Relaxed structures: Pm-3m YZn(110) on I41/amd ThSiO4(110)

7 cells of YZn(110) on 4 of ThSiO4(110), with [2-21] along [1-13]; the film is strained by +2.4% and −0.4% in the plane and −0.8% along its normal. The learned potential PET-MAD placed the film on the substrate, for up to three pairs of terminations. DFT then relaxed up to 6 Å on each side of the interface, with the rest of the substrate held and the rest of the film rigid, and the same atoms of each slab alone.

The interface (128 O, 32 Si, 32 Th, 35 Y and 35 Zn atoms), relaxed in r2SCAN+rVV10:
262
Lattice="0.7864 10.7208 0 -11.8994 0 0 0 0 44.8" pbc="T T F"
O -7.155 4.093 6.75
O -1.205 4.093 6.75
O -9.737 9.453 6.75
O -3.787 9.453 6.75
O -7.321 1.268 6.759
O -1.371 1.268 6.759
O -9.902 6.628 6.759
O -3.953 6.628 6.759
Si -7.241 2.683 7.563
Si -1.291 2.683 7.563
Si -9.822 8.043 7.563
Si -3.872 8.043 7.563
Th -11.505 5.359 7.718
Th -5.555 5.359 7.718
Th -8.137 10.72 7.718
Th -2.187 10.72 7.718
O -8.607 2.389 8.501
O -2.657 2.389 8.501
O -5.876 2.984 8.506
O 0.073 2.984 8.506
O -11.189 7.75 8.501
O -5.239 7.75 8.501
O -8.458 8.345 8.506
O -2.508 8.345 8.506
O -10.565 0.383 9.284
O -4.615 0.383 9.284
O -9.87 4.983 9.292
O -3.92 4.983 9.292
O -7.196 5.743 9.284
O -1.247 5.743 9.284
O -6.502 10.343 9.292
O -0.552 10.343 9.292
Si -5.949 0.002 10.164
Si 0 0.002 10.164
Th -10.213 2.683 10.158
Th -4.264 2.683 10.158
Si -8.531 5.363 10.164
Si -2.581 5.363 10.164
Th -6.845 8.043 10.158
Th -0.896 8.043 10.158
O -6.138 1.354 11.053
O -0.189 1.354 11.053
O -8.34 4.014 11.057
O -2.39 4.014 11.057
O -8.72 6.714 11.053
O -2.77 6.714 11.053
O -10.921 9.374 11.057
O -4.971 9.374 11.057
O -9.116 1.359 11.783
O -3.167 1.359 11.783
O -11.316 4.004 11.779
O -5.366 4.004 11.779
O -5.748 6.719 11.783
O 0.201 6.719 11.783
O -7.948 9.364 11.779
O -1.998 9.364 11.779
Si -8.924 0 12.664
Si -2.975 0 12.664
Th -7.24 2.68 12.664
Th -1.291 2.68 12.664
Si -5.556 5.36 12.664
Si 0.393 5.36 12.664
Th -9.822 8.041 12.664
Th -3.872 8.041 12.664
O -7.614 0.41 13.556
O -1.665 0.41 13.556
O -6.867 4.95 13.556
O -0.917 4.95 13.556
O -10.196 5.77 13.556
O -4.246 5.77 13.556
O -9.448 10.311 13.556
O -3.499 10.311 13.556
O -11.526 2.27 14.292
O -5.576 2.27 14.292
O -8.905 3.09 14.292
O -2.955 3.09 14.292
O -8.158 7.631 14.292
O -2.208 7.631 14.292
O -5.537 8.45 14.292
O 0.413 8.45 14.292
Th -5.95 0 15.183
Th 0 0 15.183
Si -10.215 2.68 15.183
Si -4.266 2.68 15.183
Th -8.531 5.36 15.183
Th -2.582 5.36 15.183
Si -6.847 8.041 15.183
Si -0.898 8.041 15.183
O -10.016 1.322 16.075
O -4.066 1.322 16.075
O -10.415 4.038 16.075
O -4.465 4.038 16.075
O -6.648 6.682 16.075
O -0.698 6.682 16.075
O -7.046 9.399 16.075
O -1.097 9.399 16.075
O -7.041 1.322 16.811
O -1.092 1.322 16.811
O -7.44 4.038 16.811
O -1.49 4.038 16.811
O -9.623 6.682 16.811
O -3.673 6.682 16.811
O -10.021 9.399 16.811
O -4.072 9.399 16.811
Th -8.924 0 17.702
Th -2.975 0 17.702
Si -7.24 2.68 17.702
Si -1.291 2.68 17.702
Th -5.556 5.36 17.702
Th 0.393 5.36 17.702
Si -9.822 8.041 17.702
Si -3.872 8.041 17.702
O -8.551 2.27 18.594
O -2.601 2.27 18.594
O -5.93 3.09 18.594
O 0.019 3.09 18.594
O -11.132 7.631 18.594
O -5.183 7.631 18.594
O -8.512 8.45 18.594
O -2.562 8.45 18.594
O -10.589 0.41 19.33
O -4.639 0.41 19.33
O -9.841 4.95 19.33
O -3.892 4.95 19.33
O -7.221 5.77 19.33
O -1.271 5.77 19.33
O -6.473 10.311 19.33
O -0.524 10.311 19.33
Si -5.95 0 20.221
Si 0 0 20.221
Th -10.215 2.68 20.221
Th -4.266 2.68 20.221
Si -8.531 5.36 20.221
Si -2.582 5.36 20.221
Th -6.847 8.041 20.221
Th -0.898 8.041 20.221
O -6.141 1.363 21.104
O -0.212 1.355 21.11
O -8.329 4.007 21.112
O -2.391 3.998 21.107
O -8.738 6.726 21.089
O -2.784 6.718 21.104
O -10.909 9.356 21.093
O -4.956 9.364 21.108
O -7.919 9.377 21.838
O -3.188 1.342 21.916
O -9.124 1.36 21.865
O -11.338 4.006 21.857
O -5.345 4.012 21.89
O -5.761 6.712 21.863
O 0.14 6.72 21.85
O -1.96 9.374 21.9
Si -8.904 0.001 22.748
Th -7.211 2.691 22.737
Si 0.345 5.361 22.744
Th -9.826 8.043 22.689
Th -3.844 8.045 22.715
Th -1.335 2.664 22.771
Si -5.571 5.372 22.784
Si -2.177 10.712 22.83
O -7.588 0.426 23.628
O -10.237 5.818 23.605
O -6.858 4.947 23.702
O -0.949 4.937 23.659
O -4.274 5.801 23.692
O -9.4 10.262 23.659
O -3.504 10.28 23.697
O -1.679 0.407 23.755
O -11.483 2.108 24.179
O -8.89 3.185 24.245
O -8.112 7.502 24.199
O -2.147 7.607 24.343
O -5.471 8.397 24.313
O -3.07 3.201 24.351
O 0.482 8.485 24.362
O -5.663 2.274 24.503
Si -10.23 2.694 25.031
Si -6.833 7.972 25.084
Si -0.816 7.98 25.204
Si -4.292 2.676 25.305
Th -8.656 5.375 25.264
Th -2.621 5.411 25.294
Th -5.214 10.696 25.305
Th -10.96 10.699 25.361
O -10.623 4.083 25.758
O -7.099 9.358 25.886
O -9.912 1.404 25.96
O -3.987 1.295 26.102
O -0.616 6.645 26.134
O -6.761 6.77 26.204
O -0.972 9.244 26.245
O -4.412 3.933 26.375
Y 0.153 4.587 27.541
Y -2.12 10.698 27.516
Y -5.889 5.263 27.736
Y -9.15 1.327 28.012
Y -7.283 8.657 27.954
Y -0.427 7.841 28.198
Y -3.007 3.371 28.295
Zn -8.566 4.212 28.309
Zn -4.302 8.94 28.324
Zn -6.132 0.557 28.428
Zn -0.531 1.59 28.361
Zn -3.296 6.591 28.363
Zn -10.051 9.719 28.413
Zn -9.604 6.545 28.598
Zn -2.474 8.671 30.225
Zn -7.746 5.712 30.331
Y -7.092 2.635 30.543
Zn -1.258 2.639 30.606
Y -10.45 3.983 30.615
Zn -5.97 10.139 30.594
Y -3.988 0.943 30.723
Zn -4.556 4.22 30.691
Zn -11.142 7.007 30.738
Y -5.174 7.213 30.726
Y 0.029 10.277 30.718
Zn -9.967 0.906 30.796
Y -1.862 5.627 30.778
Y -8.611 8.624 30.859
Y -8.239 0.276 33.203
Zn -2.289 0.276 33.203
Y -11.527 1.808 33.203
Zn -5.577 1.808 33.203
Zn -8.864 3.339 33.203
Y -2.915 3.339 33.203
Y -6.202 4.871 33.203
Zn -0.252 4.871 33.203
Y -9.49 6.402 33.203
Zn -3.54 6.402 33.203
Zn -6.827 7.934 33.203
Y -0.878 7.934 33.203
Zn -10.115 9.466 33.203
Y -4.165 9.466 33.203
Zn -9.88 1.044 35.728
Y -3.932 1.04 35.671
Y -7.219 2.572 35.671
Zn -1.268 2.576 35.728
Y -10.507 4.103 35.671
Zn -4.556 4.107 35.728
Zn -7.843 5.639 35.728
Y -1.895 5.635 35.671
Zn -11.131 7.17 35.728
Y -5.182 7.166 35.671
Y -8.47 8.698 35.671
Zn -2.519 8.702 35.728
Zn -5.806 10.233 35.728
Y 0.142 10.229 35.671
Y -8.242 0.276 38.146
Zn -2.292 0.274 38.08
Y -11.529 1.808 38.146
Zn -5.579 1.806 38.08
Zn -8.867 3.337 38.08
Y -2.917 3.339 38.146
Y -6.205 4.871 38.146
Zn -0.255 4.869 38.08
Y -9.492 6.402 38.146
Zn -3.542 6.401 38.08
Zn -6.83 7.932 38.08
Y -0.88 7.934 38.146
Zn -10.117 9.464 38.08
Y -4.168 9.466 38.146

The strained slab of Pm-3m YZn(110) alone (35 Y and 35 Zn atoms), relaxed in r2SCAN+rVV10:
70
Lattice="0.7864 10.7208 0 -11.8994 0 0 0 0 23.04" pbc="T T F"
Y -8.316 0.276 6.573
Zn -2.362 0.279 6.648
Y -11.601 1.816 6.575
Zn -5.661 1.812 6.648
Zn -8.933 3.339 6.649
Y -2.993 3.34 6.574
Y -6.273 4.875 6.574
Zn -0.338 4.878 6.648
Y -9.567 6.4 6.574
Zn -3.613 6.405 6.647
Zn -6.908 7.936 6.646
Y -0.955 7.94 6.575
Zn -10.194 9.468 6.647
Y -4.241 9.466 6.575
Zn -9.957 1.046 8.992
Zn -1.349 2.578 8.992
Zn -4.633 4.107 8.994
Zn -7.921 5.639 8.991
Zn -11.21 7.172 8.992
Zn -2.596 8.704 8.994
Zn -5.885 10.234 8.992
Y -4.014 1.043 9.057
Y -7.3 2.575 9.062
Y -10.589 4.107 9.061
Y -1.978 5.639 9.061
Y -5.263 7.17 9.06
Y -8.551 8.7 9.06
Y 0.062 10.235 9.061
Y -8.317 0.277 11.524
Zn -2.367 0.277 11.524
Y -11.604 1.809 11.524
Zn -5.654 1.809 11.524
Zn -8.942 3.34 11.524
Y -2.992 3.34 11.524
Y -6.28 4.872 11.524
Zn -0.33 4.872 11.524
Y -9.567 6.404 11.524
Zn -3.618 6.404 11.524
Zn -6.905 7.935 11.524
Y -0.955 7.935 11.524
Zn -10.192 9.467 11.524
Y -4.243 9.467 11.524
Zn -9.958 1.045 14.049
Y -4.01 1.041 13.992
Y -7.297 2.573 13.992
Zn -1.346 2.577 14.049
Y -10.584 4.104 13.992
Zn -4.633 4.108 14.049
Zn -7.921 5.64 14.049
Y -1.972 5.636 13.992
Zn -11.208 7.171 14.049
Y -5.26 7.167 13.992
Y -8.547 8.699 13.992
Zn -2.596 8.703 14.049
Zn -5.884 10.235 14.049
Y 0.064 10.23 13.992
Zn -2.369 0.275 16.401
Zn -5.657 1.807 16.401
Zn -8.944 3.338 16.401
Zn -0.333 4.87 16.401
Zn -3.62 6.402 16.401
Zn -6.907 7.933 16.401
Zn -10.195 9.465 16.401
Y -8.319 0.277 16.467
Y -11.607 1.809 16.467
Y -2.995 3.34 16.467
Y -6.282 4.872 16.467
Y -9.57 6.403 16.467
Y -0.958 7.935 16.467
Y -4.245 9.466 16.467
